Relaxed surfaces of GeSbTe (P3m1)

Miller indices refer to the conventional cell with roughly a = 4.2 Å, c = 11.1 Å. A slab's termination, or an adsorbate's site, needn't be the most stable one. Unless it was free, the lattice is the bulk crystal's, which may come from another functional.

A (0001) slab (2 Ge, 2 Sb and 2 Te atoms), relaxed in r2SCAN with the first 2 atoms held:
6
Lattice="4.1937 0 0 -2.0968 3.6318 0 0 0 23.0695" pbc="T T F"
Te 2.097 1.211 10.835
Ge 0 0 12.241
Te 0 0 7.148
Ge 0 2.421 8.538
Sb 0 2.421 14.359
Sb 2.097 1.211 15.936

A (01-13) slab (10 Ge, 10 Sb and 10 Te atoms), relaxed in r2SCAN with the first 10 atoms held:
30
Lattice="4.1937 0 0 -2.0968 16.0381 0 0 0 26.4697" pbc="T T F"
Te 2.097 12.272 11.334
Ge 0 14.127 11.266
Sb 0 9.263 12.47
Sb 2.097 7.283 12.654
Ge 0 4.911 13.2
Te 2.097 3.057 13.266
Ge 0 0.556 13.931
Te 0 14.739 13.999
Sb 2.097 11.73 15.135
Sb 0 9.75 15.319
Sb 2.097 2.218 7.269
Sb 0.001 4.16 7.342
Ge 2.098 15.775 8.036
Te 0.002 14.011 8.306
Ge 2.098 11.26 8.807
Te 0.002 9.511 9.243
Sb 2.097 6.666 9.847
Ge 2.096 2.363 10.054
Sb 0.002 4.73 10.247
Te 0.001 0.618 10.613
Ge 2.095 7.458 16.015
Te 0.001 5.634 16.157
Ge 2.094 3.135 16.323
Te 0 1.346 16.609
Sb -0.003 14.576 17.058
Sb 2.095 12.753 17.784
Ge -0.003 10.024 18.091
Te 2.094 8.328 18.655
Ge -0.001 5.477 18.978
Te 2.096 3.727 19.174

A (01-12) slab (10 Ge, 10 Sb and 10 Te atoms), relaxed in r2SCAN with the first 6 atoms held:
30
Lattice="4.1937 0 0 0 13.8301 0 0 0 27.177" pbc="T T F"
Te 0 9.462 13.321
Te 0 0.049 13.441
Ge 2.097 11.296 13.612
Ge 2.097 1.88 13.733
Sb 0 4.313 13.654
Sb 2.097 6.291 13.856
Sb 0 0.003 7.401
Te 0 9.572 7.471
Te 0 5.053 7.59
Sb 2.097 1.923 7.702
Ge 2.097 6.87 7.733
Ge 2.097 11.345 7.7
Ge 0 13.602 10.161
Ge 0 9.164 10.33
Te 2.097 7.308 10.449
Sb 0 4.271 10.492
Te 2.097 11.767 10.452
Sb 2.097 2.277 10.617
Ge 0 4.098 16.6
Te 2.097 11.602 16.617
Ge 0 13.503 16.643
Te 2.097 2.257 16.674
Sb 0 8.554 16.723
Sb 2.097 6.579 16.813
Ge 2.097 1.888 19.443
Te 0 0.1 19.491
Sb 2.097 10.923 19.5
Ge 2.097 6.256 19.587
Sb 0 8.98 19.597
Te 0 4.524 19.653
